Relaxed structures: Pmmn RuB2(001) on C2/m Ga2O3(100)

4 cells of RuB2(001) on 3 of Ga2O3(100), with [100] along [001]; the film is strained by +1.5% and −1.8% in the plane and +0.3% along its normal. The learned potential PET-MAD placed the film on the substrate, for up to three pairs of terminations. DFT then relaxed up to 6 Å on each side of the interface, with the rest of the substrate held and the rest of the film rigid, and the same atoms of each slab alone.

The interface (48 B, 48 Ga, 72 O and 24 Ru atoms), relaxed in r2SCAN+rVV10:
192
Lattice="0 5.807 0 -9.119 0 0 0 0 48" pbc="T T F"
O -7.601 1.219 6.746
O -4.562 1.219 6.746
O -1.522 1.219 6.746
O -7.599 4.522 6.764
O -4.56 4.522 6.764
O -1.52 4.522 6.764
Ga -6.081 5.777 7.023
Ga -3.042 5.777 7.023
Ga -0.002 5.777 7.023
Ga -7.6 2.866 7.623
Ga -4.56 2.866 7.623
Ga -1.52 2.866 7.623
O -6.08 2.854 8.685
O -3.04 2.854 8.685
O -0.001 2.854 8.685
O -6.079 5.8 8.913
O -3.04 5.8 8.913
O 0 5.8 8.913
Ga -7.599 5.769 9.928
Ga -4.559 5.769 9.928
Ga -1.52 5.769 9.928
Ga -6.081 2.958 10.634
Ga -3.042 2.958 10.634
Ga -0.002 2.958 10.634
O -7.6 1.573 10.838
O -4.561 1.573 10.838
O -1.521 1.573 10.838
O -7.601 4.153 10.769
O -4.561 4.153 10.769
O -1.522 4.153 10.769
O -6.079 0.141 12.745
O -3.04 0.141 12.745
O 0 0.141 12.745
O -6.079 2.749 12.657
O -3.04 2.749 12.657
O 0 2.749 12.657
Ga -7.599 1.353 12.825
Ga -4.559 1.353 12.825
Ga -1.52 1.353 12.825
Ga -6.079 4.341 13.633
Ga -3.04 4.341 13.633
Ga 0 4.341 13.633
O -7.599 4.299 14.672
O -4.559 4.299 14.672
O -1.52 4.299 14.672
O -7.599 1.485 14.756
O -4.559 1.485 14.756
O -1.52 1.485 14.756
Ga -6.079 1.442 15.794
Ga -3.04 1.442 15.794
Ga 0 1.442 15.794
Ga -7.599 4.431 16.602
Ga -4.559 4.431 16.602
Ga -1.52 4.431 16.602
O -6.079 5.643 16.682
O -3.04 5.643 16.682
O 0 5.643 16.682
O -6.079 3.035 16.77
O -3.04 3.035 16.77
O 0 3.035 16.77
O -7.599 4.206 18.599
O -4.559 4.206 18.599
O -1.52 4.206 18.599
O -7.599 1.599 18.687
O -4.559 1.599 18.687
O -1.52 1.599 18.687
Ga -6.079 2.811 18.767
Ga -3.04 2.811 18.767
Ga 0 2.811 18.767
Ga -7.599 5.799 19.574
Ga -4.559 5.799 19.574
Ga -1.52 5.799 19.574
O -6.079 5.756 20.613
O -3.04 5.756 20.613
O 0 5.756 20.613
O -6.079 2.943 20.697
O -3.04 2.943 20.697
O 0 2.943 20.697
Ga -7.599 2.9 21.736
Ga -4.559 2.9 21.736
Ga -1.52 2.9 21.736
Ga -6.079 0.081 22.544
Ga -3.04 0.081 22.544
Ga 0 0.081 22.544
O -7.599 1.293 22.623
O -4.559 1.293 22.623
O -1.52 1.293 22.623
O -7.599 4.492 22.712
O -4.559 4.492 22.712
O -1.52 4.492 22.712
O -6.061 3.06 24.532
O -6.07 5.646 24.499
O -2.999 5.664 24.548
O -2.991 3.063 24.636
O -0.012 5.68 24.576
O -0.004 3.037 24.687
Ga -7.589 4.246 24.673
Ga -4.535 4.253 24.693
Ga -1.493 4.278 24.731
Ga -6.096 1.454 25.381
Ga -2.956 1.453 25.509
Ga -0.015 1.443 25.633
O -4.564 1.43 26.39
O -7.528 1.435 26.525
O -7.516 4.382 26.56
O -4.531 4.371 26.609
O -1.534 1.424 26.707
O -1.48 4.376 26.712
Ga -9.006 4.354 27.637
Ga -6.051 4.361 27.644
Ga -3.031 4.357 27.697
Ga -4.589 1.451 28.236
Ga -7.497 1.449 28.473
O -8.786 0.072 28.612
O -5.994 0.141 28.614
O -3.239 0.128 28.643
O -8.792 2.824 28.6
O -5.994 2.764 28.601
O -3.23 2.768 28.621
Ga -1.76 1.445 28.771
Ru -0.41 0.028 30.602
Ru -4.882 2.914 30.589
Ru -0.41 2.873 30.6
Ru -4.88 5.795 30.589
B -8.043 1.451 31.305
B -6.337 1.45 31.336
B -8.071 4.354 31.348
B -6.38 4.355 31.315
B -3.527 1.451 31.443
B -1.847 1.451 31.389
B -3.515 4.354 31.423
B -1.802 4.354 31.365
B -1.28 0.006 32.517
B -8.58 2.913 32.467
B -5.843 2.913 32.473
B -4.018 2.904 32.526
B -1.279 2.895 32.516
B -8.581 5.796 32.467
B -5.842 5.795 32.473
B -4.018 5.805 32.526
Ru -7.208 1.45 33.362
Ru -2.655 1.451 33.429
Ru -7.183 4.354 33.393
Ru -2.644 4.354 33.414
Ru -0.365 0.001 34.574
Ru -4.928 2.902 34.575
Ru -0.365 2.9 34.574
Ru -4.928 5.806 34.575
B -6.303 1.444 35.443
B -1.743 1.444 35.443
B -8.108 1.457 35.442
B -3.549 1.457 35.442
B -6.303 4.348 35.443
B -1.743 4.348 35.443
B -8.108 4.361 35.442
B -3.549 4.361 35.442
B -5.829 0.007 36.547
B -1.269 0.007 36.547
B -8.58 2.893 36.547
B -5.829 2.91 36.547
B -4.021 2.893 36.547
B -1.269 2.91 36.547
B -8.58 5.797 36.547
B -4.021 5.797 36.547
Ru -7.205 1.45 37.411
Ru -2.646 1.45 37.411
Ru -7.205 4.353 37.411
Ru -2.646 4.353 37.411
Ru -4.924 0 38.582
Ru -0.364 0 38.582
Ru -4.924 2.903 38.582
Ru -0.364 2.903 38.582
B -8.133 1.451 39.478
B -6.276 1.451 39.478
B -3.574 1.451 39.478
B -1.716 1.451 39.478
B -8.133 4.354 39.478
B -6.276 4.354 39.478
B -3.574 4.354 39.478
B -1.716 4.354 39.478
B -8.641 2.902 40.626
B -5.768 2.901 40.621
B -4.082 2.902 40.626
B -1.208 2.901 40.621
B -8.641 5.806 40.626
B -5.768 5.804 40.621
B -4.082 5.806 40.626
B -1.208 5.804 40.621
Ru -7.205 1.452 41.306
Ru -2.645 1.452 41.306
Ru -7.205 4.355 41.306
Ru -2.645 4.355 41.306

The strained slab of Pmmn RuB2(001) alone (48 B and 24 Ru atoms), relaxed in r2SCAN+rVV10:
72
Lattice="0 5.807 0 -9.119 0 0 0 0 24" pbc="T T F"
Ru -4.704 2.896 6.662
Ru -0.144 2.896 6.662
Ru -4.704 5.799 6.662
Ru -0.144 5.799 6.662
B -7.841 1.444 7.363
B -6.126 1.444 7.363
B -3.281 1.444 7.363
B -1.566 1.444 7.362
B -7.841 4.348 7.363
B -6.126 4.348 7.363
B -3.281 4.348 7.363
B -1.566 4.348 7.363
B -8.341 2.896 8.514
B -5.626 2.896 8.514
B -3.781 2.896 8.514
B -1.067 2.896 8.514
B -8.341 5.8 8.514
B -5.626 5.799 8.514
B -3.781 5.8 8.514
B -1.067 5.799 8.514
Ru -6.983 1.444 9.394
Ru -2.424 1.444 9.394
Ru -6.983 4.348 9.394
Ru -2.424 4.348 9.394
Ru -4.704 2.896 10.58
Ru -0.144 2.896 10.58
Ru -4.704 5.799 10.581
Ru -0.144 5.799 10.58
B -6.081 1.438 11.449
B -1.521 1.438 11.449
B -7.886 1.45 11.448
B -3.327 1.45 11.448
B -6.081 4.341 11.449
B -1.521 4.341 11.449
B -7.886 4.354 11.448
B -3.327 4.354 11.448
B -5.607 0 12.553
B -1.047 0 12.553
B -8.358 2.887 12.553
B -5.607 2.904 12.553
B -3.799 2.887 12.553
B -1.047 2.904 12.553
B -8.358 5.79 12.553
B -3.799 5.79 12.553
Ru -6.983 1.443 13.417
Ru -2.424 1.443 13.417
Ru -6.983 4.346 13.417
Ru -2.424 4.346 13.417
Ru -4.702 2.897 14.588
Ru -0.142 2.897 14.588
Ru -4.702 5.8 14.588
Ru -0.142 5.8 14.588
B -7.911 1.444 15.483
B -6.054 1.444 15.484
B -3.352 1.444 15.483
B -1.494 1.444 15.484
B -7.911 4.348 15.483
B -6.054 4.348 15.484
B -3.352 4.348 15.483
B -1.494 4.348 15.484
B -8.419 2.895 16.631
B -5.546 2.894 16.627
B -3.86 2.895 16.631
B -0.987 2.894 16.627
B -8.419 5.799 16.631
B -5.546 5.798 16.627
B -3.86 5.799 16.631
B -0.987 5.798 16.627
Ru -6.983 1.445 17.312
Ru -2.423 1.445 17.312
Ru -6.983 4.349 17.312
Ru -2.423 4.349 17.312
